Relaxed structures: P63/mmc WSe2(0001) on P-4m2 InGaSb2(100) [zincblende (110)]

12 cells of WSe2(0001) on 4 of InGaSb2(100), with [11-20] along [001]; the film is strained by +3.7% and −3.2% in the plane and +0.3% along its normal. The learned potential PET-MAD placed the film on the substrate, for up to three pairs of terminations. DFT then relaxed up to 6 Å on each side of the interface, with the rest of the substrate held and the rest of the film rigid, and the same atoms of each slab alone.

The interface (20 Ga, 20 In, 40 Sb, 96 Se and 48 W atoms), relaxed in r2SCAN+rVV10:
224
Lattice="0 6.3882 0 -17.7786 0 0 0 0 60.48" pbc="T T F"
Sb -13.337 1.559 6.745
Sb -8.892 1.559 6.745
Sb -4.447 1.559 6.745
Sb -0.003 1.559 6.745
Ga -15.559 2.757 7.605
Ga -11.115 2.757 7.605
Ga -6.67 2.757 7.605
Ga -2.225 2.757 7.605
In -17.776 0.079 9.177
In -13.331 0.079 9.177
In -8.887 0.079 9.177
In -4.442 0.079 9.177
Sb -15.557 4.736 9.338
Sb -11.112 4.736 9.338
Sb -6.668 4.736 9.338
Sb -2.223 4.736 9.338
Sb -13.334 1.708 11.505
Sb -8.889 1.708 11.505
Sb -4.445 1.708 11.505
Sb 0 1.708 11.505
Ga -15.556 3.194 11.505
Ga -11.112 3.194 11.505
Ga -6.667 3.194 11.505
Ga -2.222 3.194 11.505
In -13.334 0 13.728
In -8.889 0 13.728
In -4.445 0 13.728
In 0 0 13.728
Sb -15.556 4.681 13.728
Sb -11.112 4.681 13.728
Sb -6.667 4.681 13.728
Sb -2.222 4.681 13.728
Sb -13.334 1.708 15.95
Sb -8.889 1.708 15.95
Sb -4.445 1.708 15.95
Sb 0 1.708 15.95
Ga -15.556 3.194 15.95
Ga -11.112 3.194 15.95
Ga -6.667 3.194 15.95
Ga -2.222 3.194 15.95
In -13.334 0 18.172
In -8.889 0 18.172
In -4.445 0 18.172
In 0 0 18.172
Sb -15.556 4.681 18.172
Sb -11.112 4.681 18.172
Sb -6.667 4.681 18.172
Sb -2.222 4.681 18.172
Sb -13.334 1.708 20.395
Sb -8.889 1.708 20.395
Sb -4.445 1.708 20.395
Sb 0 1.708 20.395
Ga -15.556 3.194 20.395
Ga -11.112 3.194 20.395
Ga -6.667 3.194 20.395
Ga -2.222 3.194 20.395
In -13.335 0.012 22.628
In -8.893 0.015 22.63
In -4.444 0.02 22.634
In -0.006 0.01 22.627
Sb -15.559 4.686 22.593
Sb -11.117 4.686 22.604
Sb -6.667 4.695 22.597
Sb -2.225 4.685 22.604
Sb -8.896 1.792 24.835
Sb -4.443 1.785 24.849
Ga -15.562 3.247 24.832
Sb -13.342 1.741 24.863
Sb -0.002 1.741 24.861
Ga -11.132 3.266 24.865
Ga -6.668 3.288 24.864
Ga -2.21 3.268 24.866
In -17.774 5.968 26.618
In -13.346 5.96 26.607
In -8.911 6.02 26.562
In -4.433 6.008 26.58
Sb -15.562 4.394 27.223
Sb -11.101 4.456 27.243
Sb -6.68 4.511 27.222
Sb -2.232 4.448 27.251
Se -3.593 1.762 30.547
Se -12.485 0.169 30.552
Se -6.547 0.164 30.568
Se -0.619 0.169 30.551
Se -15.436 1.768 30.56
Se -9.508 1.761 30.551
Se -6.547 3.343 30.588
Se -12.492 3.359 30.558
Se -0.616 3.359 30.555
Se -15.437 4.973 30.596
Se -9.502 4.957 30.564
Se -3.608 4.957 30.566
W -14.427 0.178 32.24
W -8.501 0.167 32.228
W -2.579 0.167 32.213
W -17.387 1.766 32.223
W -11.466 1.765 32.213
W -5.534 1.755 32.24
W -14.433 3.363 32.234
W -8.502 3.355 32.227
W -2.576 3.359 32.21
W -17.395 4.959 32.225
W -11.468 4.957 32.211
W -5.548 4.951 32.236
Se -12.466 0.168 33.88
Se -6.554 0.161 33.898
Se -0.629 0.169 33.879
Se -15.444 1.771 33.898
Se -9.52 1.762 33.884
Se -3.575 1.763 33.882
Se -12.472 3.363 33.881
Se -6.553 3.352 33.9
Se -0.629 3.361 33.881
Se -15.444 4.964 33.897
Se -9.519 4.955 33.882
Se -3.583 4.955 33.88
Se -14.424 0.176 37.12
Se -8.498 0.176 37.12
Se -2.572 0.176 37.12
Se -17.387 1.773 37.12
Se -11.461 1.773 37.12
Se -5.535 1.773 37.12
Se -14.424 3.37 37.12
Se -8.498 3.37 37.12
Se -2.572 3.37 37.12
Se -17.387 4.967 37.12
Se -11.461 4.967 37.12
Se -5.535 4.967 37.12
W -12.47 0.175 38.783
W -6.543 0.175 38.783
W -0.617 0.175 38.783
W -15.433 1.772 38.783
W -9.507 1.772 38.783
W -3.58 1.772 38.783
W -12.47 3.37 38.783
W -6.543 3.37 38.783
W -0.617 3.37 38.783
W -15.433 4.967 38.783
W -9.507 4.967 38.783
W -3.58 4.967 38.783
Se -14.426 0.176 40.447
Se -8.499 0.176 40.447
Se -2.573 0.176 40.447
Se -17.389 1.774 40.447
Se -11.463 1.774 40.447
Se -5.536 1.774 40.447
Se -14.426 3.37 40.447
Se -8.499 3.37 40.447
Se -2.573 3.37 40.447
Se -17.389 4.968 40.447
Se -11.463 4.968 40.447
Se -5.536 4.968 40.447
Se -12.472 0.172 43.68
Se -6.545 0.172 43.68
Se -0.619 0.172 43.68
Se -15.435 1.77 43.68
Se -9.508 1.77 43.68
Se -3.582 1.77 43.68
Se -12.472 3.366 43.68
Se -6.545 3.366 43.68
Se -0.619 3.366 43.68
Se -15.435 4.964 43.68
Se -9.508 4.964 43.68
Se -3.582 4.964 43.68
W -14.426 0.173 45.342
W -8.5 0.173 45.342
W -2.574 0.173 45.342
W -17.389 1.77 45.342
W -11.463 1.77 45.342
W -5.537 1.77 45.342
W -14.426 3.367 45.342
W -8.5 3.367 45.342
W -2.574 3.367 45.342
W -17.389 4.964 45.342
W -11.463 4.964 45.342
W -5.537 4.964 45.342
Se -12.471 0.173 47.005
Se -6.544 0.173 47.005
Se -0.618 0.173 47.005
Se -15.434 1.77 47.005
Se -9.508 1.77 47.005
Se -3.581 1.77 47.005
Se -12.471 3.367 47.005
Se -6.544 3.367 47.005
Se -0.618 3.367 47.005
Se -15.434 4.964 47.005
Se -9.508 4.964 47.005
Se -3.581 4.964 47.005
Se -14.38 0.172 50.334
Se -8.453 0.172 50.334
Se -2.527 0.172 50.334
Se -17.343 1.769 50.334
Se -11.416 1.769 50.334
Se -5.49 1.769 50.334
Se -14.38 3.366 50.334
Se -8.453 3.366 50.334
Se -2.527 3.366 50.334
Se -17.343 4.963 50.334
Se -11.416 4.963 50.334
Se -5.49 4.963 50.334
W -12.427 0.172 51.993
W -6.501 0.172 51.993
W -0.575 0.172 51.993
W -15.39 1.769 51.993
W -9.464 1.769 51.993
W -3.538 1.769 51.993
W -12.427 3.366 51.993
W -6.501 3.366 51.993
W -0.575 3.366 51.993
W -15.39 4.963 51.993
W -9.464 4.963 51.993
W -3.538 4.963 51.993
Se -14.381 0.172 53.655
Se -8.455 0.172 53.655
Se -2.529 0.172 53.655
Se -17.344 1.77 53.655
Se -11.418 1.77 53.655
Se -5.492 1.77 53.655
Se -14.381 3.367 53.655
Se -8.455 3.367 53.655
Se -2.529 3.367 53.655
Se -17.344 4.964 53.655
Se -11.418 4.964 53.655
Se -5.492 4.964 53.655

The strained slab of P63/mmc WSe2(0001) alone (96 Se and 48 W atoms), relaxed in r2SCAN+rVV10:
144
Lattice="0 6.3882 0 -17.7786 0 0 0 0 38.4" pbc="T T F"
Se -12.466 0.174 7.627
Se -6.54 0.174 7.627
Se -0.614 0.174 7.627
Se -15.429 1.771 7.627
Se -9.503 1.771 7.627
Se -3.576 1.771 7.627
Se -12.466 3.368 7.627
Se -6.54 3.368 7.627
Se -0.613 3.368 7.627
Se -15.429 4.965 7.627
Se -9.503 4.965 7.627
Se -3.576 4.966 7.627
W -14.418 0.174 9.288
W -8.492 0.174 9.288
W -2.566 0.174 9.288
W -17.381 1.771 9.288
W -11.455 1.771 9.288
W -5.529 1.771 9.288
W -14.418 3.368 9.288
W -8.492 3.368 9.288
W -2.566 3.368 9.288
W -17.381 4.965 9.288
W -11.455 4.965 9.288
W -5.529 4.965 9.288
Se -12.465 0.174 10.95
Se -6.539 0.174 10.95
Se -0.612 0.174 10.951
Se -15.428 1.771 10.951
Se -9.502 1.771 10.95
Se -3.576 1.772 10.951
Se -12.465 3.368 10.951
Se -6.538 3.368 10.95
Se -0.613 3.369 10.951
Se -15.428 4.966 10.95
Se -9.502 4.965 10.95
Se -3.576 4.965 10.951
Se -14.357 0.176 14.26
Se -8.431 0.176 14.26
Se -2.505 0.176 14.26
Se -17.32 1.773 14.26
Se -11.394 1.773 14.26
Se -5.468 1.773 14.26
Se -14.357 3.37 14.26
Se -8.431 3.37 14.26
Se -2.505 3.37 14.26
Se -17.32 4.967 14.26
Se -11.394 4.967 14.26
Se -5.468 4.967 14.26
W -12.402 0.175 15.924
W -6.476 0.175 15.924
W -0.55 0.175 15.924
W -15.365 1.772 15.924
W -9.439 1.772 15.924
W -3.513 1.772 15.924
W -12.402 3.369 15.924
W -6.476 3.369 15.924
W -0.55 3.369 15.924
W -15.365 4.966 15.924
W -9.439 4.966 15.924
W -3.513 4.966 15.924
Se -14.358 0.176 17.588
Se -8.432 0.176 17.588
Se -2.506 0.176 17.588
Se -17.321 1.773 17.588
Se -11.395 1.773 17.588
Se -5.469 1.773 17.588
Se -14.358 3.37 17.588
Se -8.432 3.37 17.588
Se -2.506 3.37 17.588
Se -17.321 4.967 17.588
Se -11.395 4.967 17.588
Se -5.469 4.967 17.588
Se -12.404 0.172 20.82
Se -6.478 0.172 20.82
Se -0.552 0.172 20.82
Se -15.367 1.769 20.82
Se -9.441 1.769 20.82
Se -3.515 1.769 20.82
Se -12.404 3.366 20.82
Se -6.478 3.366 20.82
Se -0.552 3.366 20.82
Se -15.367 4.963 20.82
Se -9.441 4.963 20.82
Se -3.515 4.963 20.82
W -14.359 0.173 22.483
W -8.432 0.173 22.483
W -2.506 0.173 22.483
W -17.322 1.77 22.483
W -11.396 1.77 22.483
W -5.469 1.77 22.483
W -14.359 3.367 22.483
W -8.432 3.367 22.483
W -2.506 3.367 22.483
W -17.322 4.964 22.483
W -11.396 4.964 22.483
W -5.469 4.964 22.483
Se -12.403 0.172 24.146
Se -6.477 0.172 24.146
Se -0.551 0.172 24.146
Se -15.366 1.77 24.146
Se -9.44 1.77 24.146
Se -3.514 1.77 24.146
Se -12.403 3.367 24.146
Se -6.477 3.367 24.146
Se -0.551 3.367 24.146
Se -15.366 4.964 24.146
Se -9.44 4.964 24.146
Se -3.514 4.964 24.146
Se -14.312 0.172 27.474
Se -8.386 0.172 27.474
Se -2.46 0.172 27.474
Se -17.275 1.769 27.474
Se -11.349 1.769 27.474
Se -5.423 1.769 27.474
Se -14.312 3.366 27.474
Se -8.386 3.366 27.474
Se -2.46 3.366 27.474
Se -17.275 4.963 27.474
Se -11.349 4.963 27.474
Se -5.423 4.963 27.474
W -12.36 0.172 29.134
W -6.433 0.172 29.134
W -0.507 0.172 29.134
W -15.323 1.769 29.134
W -9.397 1.769 29.134
W -3.47 1.769 29.134
W -12.36 3.366 29.134
W -6.433 3.366 29.134
W -0.507 3.366 29.134
W -15.323 4.963 29.134
W -9.397 4.963 29.134
W -3.47 4.963 29.134
Se -14.313 0.172 30.795
Se -8.387 0.172 30.795
Se -2.461 0.172 30.795
Se -17.277 1.769 30.795
Se -11.35 1.769 30.795
Se -5.424 1.769 30.795
Se -14.313 3.366 30.795
Se -8.387 3.366 30.795
Se -2.461 3.366 30.795
Se -17.277 4.963 30.795
Se -11.35 4.963 30.795
Se -5.424 4.963 30.795

The interface (20 Ga, 20 In, 40 Sb, 96 Se and 48 W atoms), relaxed in r2SCAN+rVV10:
224
Lattice="0 6.3882 0 -17.7786 0 0 0 0 60.48" pbc="T T F"
Sb -15.563 4.46 6.7
Sb -11.119 4.46 6.7
Sb -6.674 4.46 6.7
Sb -2.229 4.46 6.7
In -13.341 5.939 7.45
In -8.896 5.939 7.45
In -4.452 5.939 7.45
In -0.007 5.939 7.45
Sb -17.775 1.752 9.142
Sb -13.331 1.752 9.142
Sb -8.886 1.752 9.142
Sb -4.441 1.752 9.142
Ga -15.551 3.246 9.082
Ga -11.106 3.246 9.082
Ga -6.662 3.246 9.082
Ga -2.217 3.246 9.082
In -13.334 0 11.36
In -8.889 0 11.36
In -4.445 0 11.36
In 0 0 11.36
Sb -15.556 4.681 11.36
Sb -11.112 4.681 11.36
Sb -6.667 4.681 11.36
Sb -2.222 4.681 11.36
Sb -13.334 1.708 13.582
Sb -8.889 1.708 13.582
Sb -4.445 1.708 13.582
Sb 0 1.708 13.582
Ga -15.556 3.194 13.582
Ga -11.112 3.194 13.582
Ga -6.667 3.194 13.582
Ga -2.222 3.194 13.582
In -13.334 0 15.804
In -8.889 0 15.804
In -4.445 0 15.804
In 0 0 15.804
Sb -15.556 4.681 15.804
Sb -11.112 4.681 15.804
Sb -6.667 4.681 15.804
Sb -2.222 4.681 15.804
Sb -13.334 1.708 18.026
Sb -8.889 1.708 18.026
Sb -4.445 1.708 18.026
Sb 0 1.708 18.026
Ga -15.556 3.194 18.026
Ga -11.112 3.194 18.026
Ga -6.667 3.194 18.026
Ga -2.222 3.194 18.026
In -13.334 0 20.249
In -8.889 0 20.249
In -4.445 0 20.249
In 0 0 20.249
Sb -15.556 4.681 20.249
Sb -11.112 4.681 20.249
Sb -6.667 4.681 20.249
Sb -2.222 4.681 20.249
Ga -15.558 3.176 22.437
Ga -11.117 3.181 22.44
Ga -6.676 3.171 22.431
Ga -2.216 3.177 22.436
Sb -13.335 1.682 22.514
Sb -8.897 1.68 22.51
Sb -4.445 1.69 22.492
Sb -0.002 1.678 22.516
Sb -15.565 4.732 24.616
Sb -11.113 4.718 24.632
Sb -6.676 4.7 24.621
Sb -2.224 4.697 24.633
In -8.887 0.043 24.827
In -4.45 0.022 24.774
In -0.016 0.048 24.841
In -13.335 0.052 24.838
Ga -6.669 2.724 26.366
Ga -2.239 2.719 26.382
Ga -15.575 2.776 26.372
Ga -11.106 2.752 26.39
Sb -8.885 1.546 27.243
Sb -4.461 1.497 27.192
Sb -13.352 1.594 27.231
Sb -0.001 1.567 27.25
Se -13.1 0.261 30.621
Se -7.172 0.278 30.594
Se -1.265 0.275 30.601
Se -16.059 1.872 30.601
Se -10.162 1.875 30.609
Se -4.209 1.887 30.637
Se -13.102 3.471 30.609
Se -7.175 3.474 30.593
Se -1.259 3.473 30.596
Se -16.065 5.066 30.591
Se -10.146 5.067 30.59
Se -4.212 5.072 30.604
W -15.056 0.272 32.264
W -9.132 0.277 32.252
W -3.207 0.279 32.277
W -12.104 1.869 32.274
W -6.171 1.876 32.265
W -0.242 1.872 32.253
W -15.056 3.471 32.265
W -9.133 3.472 32.255
W -3.202 3.482 32.281
W -12.088 5.062 32.278
W -6.165 5.071 32.263
W -0.241 5.069 32.257
Se -13.108 0.27 33.937
Se -7.183 0.279 33.921
Se -1.247 0.279 33.924
Se -16.07 1.872 33.921
Se -10.14 1.873 33.921
Se -4.219 1.88 33.938
Se -13.109 3.467 33.935
Se -7.183 3.474 33.92
Se -1.242 3.471 33.924
Se -16.071 5.066 33.923
Se -10.131 5.068 33.923
Se -4.221 5.074 33.937
Se -15.057 0.281 37.167
Se -9.131 0.281 37.167
Se -3.205 0.281 37.167
Se -12.094 1.879 37.167
Se -6.168 1.879 37.167
Se -0.242 1.879 37.167
Se -15.057 3.476 37.167
Se -9.131 3.476 37.167
Se -3.205 3.476 37.167
Se -12.094 5.073 37.167
Se -6.168 5.073 37.167
Se -0.242 5.073 37.167
W -13.103 0.281 38.831
W -7.176 0.281 38.831
W -1.25 0.281 38.831
W -16.066 1.878 38.831
W -10.139 1.878 38.831
W -4.213 1.878 38.831
W -13.103 3.475 38.831
W -7.176 3.475 38.831
W -1.25 3.475 38.831
W -16.066 5.072 38.831
W -10.139 5.072 38.831
W -4.213 5.072 38.831
Se -15.059 0.282 40.495
Se -9.132 0.282 40.495
Se -3.206 0.282 40.495
Se -12.095 1.879 40.495
Se -6.169 1.879 40.495
Se -0.243 1.879 40.495
Se -15.059 3.476 40.495
Se -9.132 3.476 40.495
Se -3.206 3.476 40.495
Se -12.095 5.073 40.495
Se -6.169 5.073 40.495
Se -0.243 5.073 40.495
Se -13.104 0.278 43.727
Se -7.178 0.278 43.727
Se -1.252 0.278 43.727
Se -16.068 1.875 43.727
Se -10.141 1.875 43.727
Se -4.215 1.875 43.727
Se -13.104 3.472 43.727
Se -7.178 3.472 43.727
Se -1.252 3.472 43.727
Se -16.068 5.069 43.727
Se -10.141 5.069 43.727
Se -4.215 5.069 43.727
W -15.059 0.279 45.39
W -9.133 0.279 45.39
W -3.207 0.279 45.39
W -12.096 1.876 45.39
W -6.17 1.876 45.39
W -0.243 1.876 45.39
W -15.059 3.473 45.39
W -9.133 3.473 45.39
W -3.207 3.473 45.39
W -12.096 5.07 45.39
W -6.17 5.07 45.39
W -0.243 5.07 45.39
Se -13.104 0.278 47.052
Se -7.177 0.278 47.052
Se -1.251 0.278 47.052
Se -16.067 1.875 47.052
Se -10.14 1.875 47.052
Se -4.214 1.875 47.052
Se -13.104 3.472 47.052
Se -7.177 3.472 47.052
Se -1.251 3.472 47.052
Se -16.067 5.069 47.052
Se -10.14 5.069 47.052
Se -4.214 5.069 47.052
Se -15.012 0.278 50.381
Se -9.086 0.278 50.381
Se -3.16 0.278 50.381
Se -12.049 1.875 50.381
Se -6.123 1.875 50.381
Se -0.197 1.875 50.381
Se -15.012 3.472 50.381
Se -9.086 3.472 50.381
Se -3.16 3.472 50.381
Se -12.049 5.069 50.381
Se -6.123 5.069 50.381
Se -0.197 5.069 50.381
W -13.06 0.277 52.04
W -7.134 0.277 52.04
W -1.208 0.277 52.04
W -16.023 1.874 52.04
W -10.097 1.874 52.04
W -4.171 1.874 52.04
W -13.06 3.471 52.04
W -7.134 3.471 52.04
W -1.208 3.471 52.04
W -16.023 5.069 52.04
W -10.097 5.069 52.04
W -4.171 5.069 52.04
Se -15.014 0.278 53.702
Se -9.088 0.278 53.702
Se -3.161 0.278 53.702
Se -12.051 1.875 53.702
Se -6.125 1.875 53.702
Se -0.198 1.875 53.702
Se -15.014 3.472 53.702
Se -9.088 3.472 53.702
Se -3.161 3.472 53.702
Se -12.051 5.069 53.702
Se -6.125 5.069 53.702
Se -0.198 5.069 53.702
